Relaxed point defects in Mg3HgS4 (P-43m)

Each is one defect in a periodic cell, named by the atoms that it adds and removes. Nearby atoms may have rearranged, and its site needn't be the most stable one. Unless it was free, the lattice is the bulk crystal's, which may come from another functional.

One interstitial Cu atom (CuHg12Mg36S48, charge -1), relaxed in r2SCAN:
97
Lattice="5.7237 11.4475 5.7237 5.7237 5.7237 -11.4475 -5.7237 11.4475 -5.7237" pbc="T T T"
Mg 2.872 11.422 -14.294
Mg 2.848 22.856 -14.321
S 1.499 15.684 -12.929
S 4.21 24.353 -12.946
Mg 2.906 8.561 -11.468
Mg -2.848 14.318 -11.464
Mg 2.85 20.049 -11.467
Hg 0.016 11.43 -11.418
Mg 2.87 14.301 -11.448
Hg 0.017 17.188 -11.447
Hg 5.726 22.931 -11.436
Hg 4.703 6.569 -10.582
S 4.214 10.057 -9.968
S 1.498 12.947 -9.956
S -1.463 15.683 -9.964
S 4.246 15.674 -9.962
S 1.513 18.664 -9.956
S 7.165 18.678 -9.988
S 4.224 21.434 -9.976
Mg 5.637 8.438 -8.735
Mg -0.016 8.619 -8.558
Mg -2.853 11.474 -8.572
Mg 2.862 11.484 -8.557
Mg 0.046 14.342 -8.594
Mg 5.726 14.301 -8.578
Mg 2.886 17.178 -8.587
Mg 0.018 20.041 -8.592
Mg 5.711 20.055 -8.587
Mg 2.853 22.914 -8.585
Mg 5.72 25.704 -8.556
S 7.16 9.875 -7.298
S 1.493 9.979 -7.188
S -1.411 12.944 -7.232
S 4.246 12.946 -7.182
S 1.51 15.717 -7.184
S 7.199 15.688 -7.215
S 4.235 18.67 -7.204
S 1.487 21.415 -7.197
S 7.193 21.417 -7.192
S 4.245 24.331 -7.159
S 4.208 7.207 -7.117
Hg 5.738 11.355 -5.789
Mg -2.701 14.415 -5.779
Mg -2.859 8.597 -5.689
Mg 2.852 8.603 -5.68
Hg 0.025 11.467 -5.7
Cu -4.296 11.55 -5.655
Mg 8.518 14.234 -5.723
Mg 2.883 14.329 -5.7
Hg 5.75 17.198 -5.72
Hg 0.096 17.279 -5.698
Mg 2.879 20.063 -5.712
S 1.492 7.193 -4.227
S -1.417 9.939 -4.226
S 4.236 9.971 -4.214
S 1.502 12.949 -4.216
S 7.12 12.858 -4.25
S -3.829 13.039 -4.16
S 4.242 15.713 -4.224
S -1.381 15.768 -4.245
S 1.509 18.746 -4.167
S 7.146 18.683 -4.211
S 4.232 21.431 -4.211
S 9.819 15.39 -4.129
Mg 2.886 5.721 -2.871
Mg 5.722 14.311 -2.861
Mg 8.62 17.143 -2.883
Mg 0.034 8.552 -2.84
Mg -2.725 11.403 -2.776
Mg 2.875 11.457 -2.838
Mg 0.019 14.333 -2.843
Mg 2.875 17.198 -2.842
Mg -0.04 20.091 -2.79
S 1.508 4.252 -1.486
S -1.479 7.205 -1.484
S 4.269 7.206 -1.493
S 1.504 9.951 -1.473
S 4.236 12.945 -1.462
S 1.498 15.715 -1.47
S 7.192 15.694 -1.475
S 4.228 18.694 -1.468
S -1.422 12.952 -1.429
S 1.499 21.463 -1.429
Hg 0.015 5.727 0.008
Mg 2.886 8.564 -0.004
Hg 0.027 11.424 0.021
Hg 5.739 11.467 0.018
Mg 2.864 14.328 0.02
Hg 5.727 17.195 -0.035
S 4.253 15.737 1.449
S 1.503 7.214 1.492
S 4.243 9.957 1.466
S 7.235 12.945 1.477
S 1.509 18.64 1.505
Mg 2.828 11.45 2.807
Mg 5.735 14.344 2.813
S 4.129 13.044 3.963

One interstitial C atom (CHg6Mg18S24, charge +2), loosely relaxed in r2SCAN:
49
Lattice="-5.7237 -5.7237 5.7237 -5.7237 5.7237 5.7237 -5.7237 0 -11.4475" pbc="T T T"
S -7.233 1.46 -7.239
Hg -5.438 0.258 -6.052
Mg -8.584 -2.875 -5.878
Hg -11.425 -0.028 -5.732
Mg -8.586 2.802 -5.711
S -9.958 1.448 -4.254
S -12.895 4.246 -4.24
S -9.707 -3.959 -3.943
S -7.502 -1.774 -3.942
C -7.96 -3.512 -3.494
Mg -2.836 0.01 -2.884
Mg -11.421 2.826 -2.906
Mg -5.753 2.796 -2.862
Mg -11.512 -2.691 -2.753
Mg -8.746 0.01 -2.704
S -7.509 -3.957 -1.753
S -15.608 -1.526 -1.542
S -4.175 -1.45 -1.468
S -7.206 1.448 -1.479
S -12.931 1.501 -1.548
S -9.944 4.166 -1.48
S -10.167 -1.331 -1.308
Mg -8.727 -2.691 0.037
Hg -5.734 -0.029 -0.011
Mg -8.528 2.825 0.009
Hg -11.637 0.24 0.223
S -4.23 1.47 1.423
S -9.965 -4.264 1.48
S -12.916 -1.569 1.462
S -7.19 -1.493 1.475
S -9.883 1.497 1.521
S -7.176 4.242 1.479
Mg -5.704 -2.854 2.819
Mg -14.262 -0.169 2.814
Mg -2.885 0 2.806
Mg -5.692 2.79 2.835
Mg -8.507 0.005 2.868
Mg -11.281 2.864 2.88
S -7.145 -4.251 4.21
S -9.911 -1.547 4.157
S -4.243 -1.473 4.186
S -7.165 1.485 4.254
Hg -5.927 5.394 5.404
Mg -8.542 -2.917 5.696
Mg -8.551 2.851 5.703
Hg -11.105 -0.329 5.927
S -7.223 -1.486 7.153
S -9.954 1.487 7.167
Mg -8.542 0.013 8.539

One interstitial C atom (CHg6Mg18S24, charge +4), loosely relaxed in r2SCAN:
49
Lattice="-5.7237 -5.7237 5.7237 -5.7237 5.7237 5.7237 -5.7237 0 -11.4475" pbc="T T T"
S -7.192 -1.459 -9.915
S -7.277 1.459 -7.229
Hg -5.442 0.33 -6.065
Mg -8.604 -2.835 -5.966
Mg -8.644 2.845 -5.754
S -9.982 1.488 -4.275
S -4.28 1.45 -4.202
S -9.644 -3.977 -3.944
S -7.501 -1.843 -3.92
C -8.584 -2.911 -2.865
Mg -11.698 -2.849 -2.947
Mg -8.584 0.19 -2.862
Mg -11.434 2.842 -2.906
Mg -2.855 0.017 -2.831
Mg -5.738 2.843 -2.822
S -7.527 -3.98 -1.788
S -9.666 -1.846 -1.81
S -12.889 1.451 -1.522
S -4.178 -1.431 -1.405
S -7.187 1.488 -1.45
S -10.004 4.157 -1.417
Hg -5.692 0.021 0.033
Mg -8.522 2.848 0.029
Mg -8.563 -2.841 0.238
Hg -11.721 0.334 0.339
S -12.889 -1.562 1.413
S -7.17 -1.433 1.512
S -9.89 1.463 1.505
S -4.249 1.534 1.454
S -7.224 4.264 1.509
Mg -2.941 0.014 2.793
Mg -5.725 -2.834 2.862
Mg -14.313 -0.291 2.857
Mg -8.505 0.012 2.927
Mg -5.726 2.83 2.863
Mg -11.196 2.876 2.946
S -7.199 -4.201 4.229
S -9.976 -1.464 4.188
S -4.276 -1.431 4.206
S -7.201 1.533 4.271
Hg -6.053 5.405 5.396
Mg -8.612 -2.862 5.686
Hg -5.751 0.021 5.688
Mg -8.56 2.861 5.765
Hg -11.111 -0.319 6.047
S -7.267 -1.429 7.128
S -9.97 1.52 7.224
Mg -8.59 0.015 8.559
S -9.944 -1.465 9.937

One interstitial C atom (CHg6Mg18S24, atomic moments summing to 1.1 μB), loosely relaxed in r2SCAN:
49
Lattice="-5.7237 -5.7237 5.7237 -5.7237 5.7237 5.7237 -5.7237 0 -11.4475" pbc="T T T"
S -7.243 1.581 -7.209
Mg -8.644 -2.798 -5.785
Hg -5.826 0.007 -5.773
Mg -8.644 3.061 -5.823
S -10.068 -4.141 -4.316
S -7.272 -1.453 -4.27
S -9.929 1.594 -4.288
S -12.897 -1.366 -4.238
Mg -11.471 -2.774 -2.855
Mg -5.743 -2.835 -2.939
Mg -2.789 -0.051 -2.95
Mg -8.612 0.052 -2.882
Mg -11.476 2.929 -2.937
Mg -5.334 2.462 -2.506
S -7.266 -4.174 -1.567
S -4.233 -1.471 -1.567
S -13.022 1.61 -1.609
S -10.011 -1.399 -1.479
S -10.037 4.312 -1.534
S -7.176 1.342 -1.374
Hg -11.673 0.028 -0.074
Mg -8.648 2.852 -0.097
Mg -8.625 -2.816 -0.046
Hg -5.667 -0.145 0.09
C -13.28 -1.086 0.978
S -9.913 -4.315 1.408
S -1.52 -1.427 1.42
S -10.04 1.475 1.398
S -4.21 1.496 1.431
S -7.215 4.205 1.353
S -7.258 -1.504 1.495
S -12.835 -1.791 2.422
Mg -14.418 0.108 2.749
Mg -5.739 -2.848 2.839
Mg -8.632 0.038 2.804
Mg -5.752 2.851 2.755
Mg -2.852 0.054 2.852
S -7.246 -4.223 4.187
S -4.281 -1.412 4.187
S -7.23 1.518 4.173
S -9.853 -1.466 4.309
Hg -11.525 0.023 5.586
Hg -5.75 -5.71 5.656
Hg -5.701 0.111 5.691
Mg -8.602 2.889 5.665
Mg -8.473 -2.822 5.776
S -10.043 1.533 7.097
Mg -8.654 0.095 8.492
S -10.056 -1.412 9.813

One interstitial C atom (CHg6Mg18S24, charge -2), loosely relaxed in r2SCAN:
49
Lattice="-5.7237 -5.7237 5.7237 -5.7237 5.7237 5.7237 -5.7237 0 -11.4475" pbc="T T T"
Mg -8.553 0.065 -8.584
S -7.316 1.637 -7.184
Mg -8.632 -2.814 -5.799
Hg -11.433 0.082 -5.721
Hg -5.873 0.105 -5.729
Mg -8.622 3.144 -5.686
S -10.165 -3.984 -4.285
S -7.273 -1.443 -4.277
S -10.014 1.548 -4.275
S -7.463 3.44 -3.177
Mg -2.759 -0.063 -3.009
Mg -11.54 2.893 -2.874
Mg -11.529 -2.65 -2.765
Mg -8.606 0.056 -2.844
Mg -5.426 2.519 -2.623
S -7.203 -4.161 -1.621
S -4.157 -1.524 -1.607
S -10.18 4.449 -1.57
S -13.003 1.546 -1.516
S -10.016 -1.351 -1.445
S -7.018 1.13 -1.314
Mg -8.434 3.016 -0.578
Mg -8.606 -2.79 -0.145
Hg -17.07 0.022 0.016
Hg -5.542 -0.277 0.149
Hg -11.775 0.017 0.751
C -13.532 -1.055 1.21
S -9.844 1.658 1.217
S -7.189 4.211 1.242
S -9.852 -4.29 1.38
S -1.522 -1.429 1.411
S -4.177 1.497 1.417
S -7.23 -1.565 1.499
Mg -14.46 0.142 2.668
Mg -8.605 0.107 2.662
Mg -11.397 2.878 2.674
Mg -5.763 2.862 2.696
Mg -5.721 -2.896 2.845
S -7.203 1.496 4.123
S -7.218 -4.28 4.186
S -9.824 -1.435 4.173
S -4.287 -1.415 4.166
Hg -11.47 0.023 5.509
Mg -8.551 2.854 5.647
Mg -8.498 -2.825 5.682
S -10.004 1.516 7.089
S -7.268 -1.375 7.18
Mg -8.637 0.106 8.571
S -10.095 -1.435 9.806

One interstitial C atom (CHg6Mg18S24, charge -1, atomic moments summing to 0.5 μB), loosely relaxed in r2SCAN:
49
Lattice="-5.7237 -5.7237 5.7237 -5.7237 5.7237 5.7237 -5.7237 0 -11.4475" pbc="T T T"
Mg -8.563 0.089 -8.559
S -7.294 1.657 -7.149
Mg -8.619 -2.809 -5.773
Hg -5.822 0.069 -5.774
Mg -8.706 3.137 -5.7
S -10.123 -4.053 -4.284
S -7.251 -1.423 -4.273
S -10.023 1.57 -4.278
S -7.356 3.539 -3.386
Mg -2.78 -0.04 -2.962
Mg -8.563 0.124 -2.898
Mg -11.531 2.915 -2.875
Mg -11.509 -2.71 -2.806
Mg -5.371 2.563 -2.589
S -7.245 -4.222 -1.643
S -4.205 -1.502 -1.593
S -9.92 -1.386 -1.528
S -12.997 1.572 -1.531
S -10.077 4.357 -1.534
S -7.096 1.303 -1.329
Mg -8.61 2.88 -0.18
Mg -8.566 -2.835 -0.109
Hg -11.644 -0.332 0.094
Hg -5.602 -0.187 0.091
C -13.393 -0.998 1.1
S -9.979 1.506 1.326
S -7.196 4.227 1.325
S -9.865 -4.284 1.392
S -1.525 -1.402 1.438
S -4.198 1.504 1.439
S -7.233 -1.522 1.482
Mg -14.457 0.068 2.654
Mg -8.608 0.083 2.74
Mg -11.436 2.859 2.716
Mg -5.752 2.87 2.744
Mg -5.725 -2.849 2.847
S -7.239 -4.223 4.192
S -4.272 -1.41 4.195
S -7.213 1.52 4.162
S -9.831 -1.425 4.253
Hg -11.498 0.039 5.558
Hg -5.709 -5.676 5.705
Mg -8.498 -2.81 5.745
Hg -5.725 0.073 5.707
Mg -8.574 2.891 5.667
S -10.028 1.54 7.096
S -7.236 -1.363 7.219
Mg -8.642 0.135 8.553
S -10.08 -1.396 9.823

One interstitial C atom (CHg6Mg18S24, charge +1, atomic moments summing to 0.5 μB), loosely relaxed in r2SCAN:
49
Lattice="-5.7237 -5.7237 5.7237 -5.7237 5.7237 5.7237 -5.7237 0 -11.4475" pbc="T T T"
Mg -8.535 0.026 -8.556
S -7.179 1.608 -7.263
S -9.94 -1.449 -7.166
Hg -5.612 0.236 -5.89
Hg -11.378 0.074 -5.708
Mg -8.545 2.863 -5.698
Mg -8.505 -2.567 -5.504
S -7.061 -1.076 -4.252
S -12.835 -1.441 -4.223
S -9.997 1.599 -4.205
S -10.26 -4.888 -3.862
C -9.121 -3.541 -3.656
Mg -5.771 -2.671 -3.003
Mg -11.269 -2.758 -2.855
Mg -2.86 0.026 -2.865
Mg -5.632 2.777 -2.868
Mg -14.214 0.039 -2.814
Mg -8.581 0.169 -2.817
Mg -11.521 2.862 -2.773
S -7.9 -3.9 -2.295
S -15.609 -1.518 -1.535
S -4.249 -1.483 -1.502
S -10.048 -1.205 -1.419
S -7.141 1.549 -1.402
S -13.073 1.601 -1.339
S -10.023 4.029 -1.228
Mg -8.674 -2.685 -0.116
Hg -5.654 0.026 0.006
Hg -11.563 0.191 0.097
Mg -8.562 2.731 0.167
S -9.81 -4.179 1.417
S -7.164 -1.503 1.415
S -12.822 -1.573 1.504
S -1.501 -1.497 1.487
S -4.184 1.487 1.486
S -7.183 4.226 1.542
S -9.998 1.459 1.659
Mg -5.686 -2.817 2.87
Mg -8.518 -0.041 2.868
Mg -5.677 2.791 2.89
Mg -14.319 -0.508 3.017
S -7.177 -4.22 4.216
S -9.876 -1.549 4.242
S -7.195 1.474 4.241
Hg -5.858 5.502 5.46
Mg -8.581 2.863 5.69
Mg -8.463 -2.882 5.789
Hg -11.1 -0.351 6.015
S -9.937 1.492 7.21

One interstitial C atom (CHg6Mg18S24, charge +3, atomic moments summing to 0.5 μB), loosely relaxed in r2SCAN:
49
Lattice="-5.7237 -5.7237 5.7237 -5.7237 5.7237 5.7237 -5.7237 0 -11.4475" pbc="T T T"
S -7.239 -1.519 -9.896
S -7.244 1.479 -7.249
Hg -5.621 0.142 -5.864
Mg -8.461 -2.687 -5.819
Mg -8.63 2.817 -5.77
S -7.053 -1.38 -4.364
S -9.953 1.474 -4.249
S -9.668 -3.985 -3.93
Mg -8.429 0.071 -3.014
Mg -11.711 -2.816 -2.942
Mg -5.603 -2.686 -2.947
Mg -11.413 2.826 -2.875
Mg -2.875 0.03 -2.839
Mg -5.715 2.812 -2.843
C -8.908 -3.219 -2.543
S -7.522 -3.98 -1.777
S -9.67 -1.832 -1.791
S -12.935 1.482 -1.505
S -7.2 1.469 -1.48
S -9.974 4.181 -1.461
S -4.201 -1.456 -1.439
Hg -5.678 0.038 -0.012
Mg -8.563 2.829 -0.017
Mg -8.527 -2.805 0.254
Hg -11.726 0.347 0.322
S -12.873 -1.579 1.398
S -9.951 -4.238 1.495
S -7.138 -1.399 1.543
S -9.913 1.487 1.522
S -4.24 1.526 1.461
S -7.26 4.219 1.521
Mg -14.29 -0.298 2.84
Mg -2.924 0.022 2.834
Mg -5.719 -2.837 2.895
Mg -8.53 0.03 2.929
Mg -5.735 2.813 2.864
S -9.975 -1.475 4.195
S -4.247 -1.461 4.237
S -7.192 -4.225 4.254
S -7.203 1.522 4.286
Hg -6.081 5.354 5.445
Mg -8.599 -2.859 5.699
Hg -5.697 0.034 5.688
Mg -8.611 2.836 5.751
Hg -11.166 -0.369 6.046
S -7.278 -1.39 7.128
S -10.023 1.497 7.21
Mg -8.619 0.035 8.575
S -9.963 -1.475 9.943

One interstitial O atom (Hg6Mg18OS24, charge +2), loosely relaxed in r2SCAN:
49
Lattice="-5.7237 -5.7237 5.7237 -5.7237 5.7237 5.7237 -5.7237 0 -11.4475" pbc="T T T"
S -7.225 1.552 -7.277
Mg -8.631 -2.802 -5.853
Mg -8.591 2.822 -5.658
Hg -6.046 0.281 -5.529
S -10.182 -4.039 -4.442
S -7.19 -1.546 -4.334
S -9.982 1.345 -4.315
O -7.404 3.43 -4.13
Mg -11.474 2.804 -3.122
Mg -11.637 -2.698 -3.026
Mg -5.704 -2.812 -2.855
Mg -8.612 -0.118 -2.919
Mg -2.836 -0.016 -2.933
Mg -5.812 2.684 -2.912
Mg -8.997 -4.915 -2.648
S -9.582 4.11 -1.839
S -12.912 1.549 -1.572
S -10.04 -1.564 -1.527
S -4.199 -1.462 -1.536
S -7.214 1.286 -1.506
S -7.181 -4.07 -1.382
S -15.603 -1.455 -1.428
Hg -11.109 0.342 -0.358
Hg -5.606 -0.046 0.024
Mg -8.369 2.787 0.009
Mg -8.563 -2.722 0.076
S -9.957 -4.258 1.396
S -1.48 -1.423 1.424
S -9.95 1.553 1.444
S -4.229 1.554 1.426
S -7.128 4.27 1.441
S -7.195 -1.387 1.502
Mg -5.742 -2.834 2.8
S -13.486 -1.304 2.834
Mg -2.885 0.05 2.774
Mg -8.586 0.046 2.855
Mg -5.663 2.905 2.869
S -7.253 -4.196 4.14
S -10.058 -1.497 4.053
S -4.238 -1.439 4.124
S -7.218 1.556 4.184
Hg -5.782 -0.026 5.55
Hg -5.837 5.701 5.529
Mg -8.658 -2.819 5.589
Hg -11.332 -0.038 5.679
Mg -8.585 2.888 5.693
S -7.35 -1.37 7.058
S -9.986 1.526 7.155
Mg -8.636 0.05 8.535

One interstitial O atom (Hg12Mg36OS48, charge -2), relaxed in r2SCAN:
97
Lattice="5.7237 11.4475 5.7237 5.7237 5.7237 -11.4475 -5.7237 11.4475 -5.7237" pbc="T T T"
S 1.241 18.678 -15.663
Mg 0.077 14.343 -14.325
S 1.64 15.761 -13.085
S 4.262 24.398 -12.882
S 4.226 18.678 -12.693
Hg 0.131 17.121 -11.608
Mg 2.91 14.347 -11.537
Mg 2.891 8.589 -11.45
Hg 0.035 11.465 -11.443
Mg -2.835 14.327 -11.442
Mg 2.834 20.079 -11.363
S 4.205 10.01 -9.964
S 7.184 12.937 -9.978
S 1.537 12.973 -10.026
S -1.425 15.737 -10.039
S 4.25 15.671 -9.967
S 1.454 18.643 -9.951
S 4.258 21.459 -9.928
Mg 0.033 14.34 -8.663
Mg 2.88 5.725 -8.566
Mg 0.006 8.589 -8.559
Mg 2.817 11.461 -8.577
Mg 5.727 14.31 -8.606
Mg 2.878 17.176 -8.625
Mg 0.002 20.022 -8.584
Mg 5.744 20.036 -8.608
Mg 2.89 22.931 -8.558
Mg 5.636 8.63 -8.54
Mg 8.57 11.52 -8.549
S -1.444 12.927 -7.423
S 4.201 7.216 -7.157
S 1.451 9.984 -7.177
S 7.205 9.979 -7.195
S 4.261 12.927 -7.238
S 1.515 15.698 -7.231
S 7.221 15.674 -7.209
S 4.267 18.647 -7.236
S 1.502 21.413 -7.215
S 7.222 21.402 -7.213
S 4.284 24.42 -7.206
Hg 0.038 17.186 -5.76
Mg 2.889 20.02 -5.751
Hg -0.005 5.746 -5.71
Mg 2.816 8.594 -5.695
Hg 5.704 11.446 -5.726
Mg 2.917 14.323 -5.75
Mg 8.589 14.304 -5.698
Hg 5.77 17.204 -5.727
Hg -0.087 11.537 -5.637
Mg -2.548 13.998 -5.433
S -1.453 9.744 -4.264
O -1.463 12.897 -4.269
S 1.689 12.923 -4.259
S 4.291 15.705 -4.265
S 4.271 21.385 -4.279
S 1.519 7.142 -4.199
S 4.256 9.946 -4.237
S 7.202 12.923 -4.227
S 9.953 15.667 -4.219
S -1.48 15.928 -4.235
S 1.532 18.672 -4.245
S 7.235 18.671 -4.226
Mg -2.552 11.733 -3.174
Mg -0.3 13.993 -3.179
Mg -2.84 5.718 -2.873
Mg 5.727 14.31 -2.858
Mg 2.817 17.092 -2.882
Mg 0.016 20.003 -2.86
Mg 2.874 22.869 -2.906
Mg 0.053 2.866 -2.827
Mg 2.901 5.642 -2.824
Mg 0.02 8.516 -2.836
Mg 2.901 11.432 -2.846
S 1.421 15.542 -1.611
S -1.436 7.126 -1.453
S 4.236 7.22 -1.502
S 1.501 9.948 -1.475
S 4.269 12.926 -1.465
S 7.209 15.686 -1.48
S 4.221 18.593 -1.531
S 1.493 21.394 -1.494
S 1.628 4.095 -1.414
Hg 0.125 5.576 -0.053
Hg 0.078 17.038 -0.116
Mg 2.868 8.562 0.005
Hg 0.034 11.447 0.007
Hg 5.738 11.444 0.011
Mg 2.84 14.317 -0.036
Mg 2.853 19.96 -0.015
Hg -0.007 22.876 -0.012
S 4.262 9.939 1.482
S 1.531 12.932 1.502
S 7.217 12.93 1.463
S 4.255 15.662 1.48
S 1.457 18.584 1.455
Mg 2.883 11.429 2.856
S 4.234 12.93 4.211

One interstitial O atom (Hg12Mg36OS48), relaxed in r2SCAN:
97
Lattice="5.7237 11.4475 5.7237 5.7237 5.7237 -11.4475 -5.7237 11.4475 -5.7237" pbc="T T T"
O 1.346 19.713 -15.699
Mg 3.001 16.998 -14.166
S 1.476 15.633 -12.874
S 4.233 18.671 -12.921
Hg 0.006 17.211 -11.464
Mg 2.86 8.597 -11.438
Hg 0.01 11.446 -11.443
Mg -2.855 14.309 -11.449
Mg 2.875 14.27 -11.413
Mg 2.853 20.056 -11.434
S 4.179 10.046 -9.983
S 7.206 12.931 -9.962
S -1.472 15.709 -9.995
S 4.247 15.691 -9.966
S 1.49 18.664 -9.958
S 4.249 21.418 -9.96
S 1.463 12.936 -9.945
Mg 2.886 5.736 -8.59
Mg 0.008 8.588 -8.587
Mg 5.759 8.775 -8.637
Mg -2.839 11.473 -8.563
Mg 2.821 11.472 -8.557
Mg -0.012 14.337 -8.587
Mg 5.726 14.311 -8.584
Mg 2.869 17.176 -8.586
Mg 5.729 20.039 -8.586
Mg 2.862 22.888 -8.579
Mg 5.734 25.732 -8.578
S 4.331 7.253 -7.305
S 1.466 9.971 -7.191
S -1.517 13.021 -7.201
S 4.227 12.95 -7.205
S 1.49 15.696 -7.216
S 7.206 15.689 -7.202
S 4.247 18.663 -7.21
S 9.966 18.656 -7.202
S 1.482 21.409 -7.203
S 7.215 21.413 -7.211
S 4.24 24.368 -7.205
S 7.217 10.033 -7.147
Mg 2.908 8.583 -5.783
Hg -0.06 11.506 -5.765
Hg 0.012 5.721 -5.723
Hg 5.689 11.491 -5.689
Mg 2.847 14.318 -5.717
Mg 8.558 14.28 -5.726
Hg -0.001 17.176 -5.749
Hg 5.722 17.179 -5.719
Mg 2.873 20.043 -5.72
Mg -2.962 14.395 -5.639
S -3.968 12.382 -4.515
S 1.537 7.204 -4.288
S -1.434 9.906 -4.27
S 1.501 18.635 -4.267
S 4.234 9.955 -4.247
S 1.473 12.927 -4.244
S 7.201 12.932 -4.212
S 9.93 15.631 -4.225
S -1.458 15.717 -4.232
S 4.245 15.684 -4.243
S 7.218 18.653 -4.238
S 4.249 21.421 -4.231
Mg 0.01 2.863 -2.869
Mg -2.852 5.721 -2.867
Mg 2.88 5.729 -2.884
Mg 0.051 8.547 -2.891
Mg 5.723 8.591 -2.862
Mg 2.855 11.444 -2.876
Mg -0.001 14.313 -2.875
Mg 5.725 14.322 -2.85
Mg -2.855 17.177 -2.858
Mg 2.862 17.161 -2.869
Mg 0.001 19.995 -2.912
S 1.516 21.333 -1.558
S 1.475 4.273 -1.522
S -1.478 7.223 -1.506
S 4.231 7.219 -1.49
S 1.476 9.966 -1.49
S 4.235 12.93 -1.492
S 1.48 15.685 -1.485
S 7.228 15.697 -1.487
S 4.255 18.632 -1.5
S -1.48 18.666 -1.488
Hg 0.002 5.731 -0.021
Mg 2.852 8.589 -0.001
Hg 0.013 11.452 0.007
Hg 5.727 11.459 -0.003
Mg 2.862 14.309 -0.007
Hg -0.003 17.174 -0.01
Mg 2.875 19.995 -0.017
S 4.241 9.966 1.474
S 1.491 12.934 1.487
S 7.216 12.931 1.485
S 4.245 15.681 1.476
S 1.489 18.645 1.479
Mg 2.861 11.441 2.859
Hg 5.594 11.252 5.581

One interstitial O atom (Hg12Mg36OS48, charge -1, atomic moments summing to 0.8 μB), relaxed in r2SCAN:
97
Lattice="5.7237 11.4475 5.7237 5.7237 5.7237 -11.4475 -5.7237 11.4475 -5.7237" pbc="T T T"
S 1.297 18.702 -15.659
Mg 0.083 14.356 -14.324
S 1.631 15.782 -13.079
S 4.267 24.406 -12.887
S 4.219 18.702 -12.744
Hg 0.115 17.146 -11.585
Hg 0.037 11.474 -11.458
Mg 2.901 14.362 -11.54
Mg 2.884 8.605 -11.437
Mg -2.822 14.332 -11.449
Mg 2.833 20.095 -11.374
S 4.204 10.023 -9.95
S 1.537 12.982 -10.025
S 7.185 12.951 -9.973
S -1.426 15.739 -10.023
S 4.247 15.686 -9.971
S 1.462 18.656 -9.953
S 4.264 21.458 -9.935
Mg 0.054 14.357 -8.663
Mg 2.885 5.741 -8.566
Mg -0.001 8.605 -8.552
Mg 2.823 11.489 -8.576
Mg 5.73 14.327 -8.602
Mg 2.878 17.188 -8.616
Mg 0.009 20.039 -8.583
Mg 5.745 20.047 -8.6
Mg 2.899 22.933 -8.565
Mg 5.652 8.646 -8.542
Mg 8.572 11.527 -8.549
S -1.425 12.925 -7.389
S 4.204 7.241 -7.162
S 7.205 9.995 -7.195
S 4.257 12.947 -7.23
S 1.503 15.716 -7.219
S 7.224 15.692 -7.2
S 4.268 18.656 -7.227
S 1.509 21.423 -7.211
S 7.227 21.414 -7.211
S 4.292 24.425 -7.215
S 1.41 10.05 -7.127
Mg 2.921 14.352 -5.758
Hg 0.005 5.729 -5.712
Mg 2.822 8.609 -5.686
Hg 5.713 11.479 -5.713
Mg 8.602 14.318 -5.7
Hg 0.032 17.228 -5.743
Hg 5.769 17.212 -5.717
Hg 11.439 17.175 -5.728
Mg 2.895 20.032 -5.741
Hg -0.098 11.566 -5.616
Mg -2.577 14.054 -5.479
S -1.435 9.79 -4.275
O -1.426 12.892 -4.287
S 1.668 12.919 -4.273
S 4.285 15.711 -4.253
S 4.281 21.405 -4.274
S 1.522 7.152 -4.209
S 4.26 9.963 -4.24
S 7.214 12.94 -4.222
S 9.966 15.692 -4.22
S -1.482 15.899 -4.228
S 1.532 18.682 -4.234
S 7.23 18.688 -4.21
Mg -2.587 11.7 -3.134
Mg -0.237 14.055 -3.135
Mg -2.834 5.72 -2.876
Mg 5.737 14.323 -2.855
Mg 2.825 17.108 -2.867
Mg 0.014 20.024 -2.853
Mg 2.875 22.871 -2.91
Mg 0.055 2.87 -2.827
Mg 2.894 5.654 -2.822
Mg 0.038 8.519 -2.836
Mg 2.911 11.431 -2.837
S 1.421 15.554 -1.607
S -1.44 7.15 -1.465
S 4.236 7.231 -1.505
S 1.492 9.966 -1.479
S 4.269 12.937 -1.472
S 7.222 15.696 -1.479
S 4.236 18.605 -1.519
S 1.501 21.418 -1.484
S 1.621 4.107 -1.407
Hg 0.075 17.057 -0.102
Hg 0.115 5.603 -0.045
Mg 2.864 8.577 0.005
Hg 0.018 11.467 0.013
Hg 5.744 11.45 0.01
Mg 2.842 14.325 -0.035
Mg 2.853 19.968 -0.028
S 4.259 9.955 1.482
S 1.523 12.94 1.497
S 7.233 12.942 1.467
S 4.263 15.663 1.479
S 1.476 18.606 1.458
Mg 2.884 11.445 2.861
S 4.238 12.946 4.227
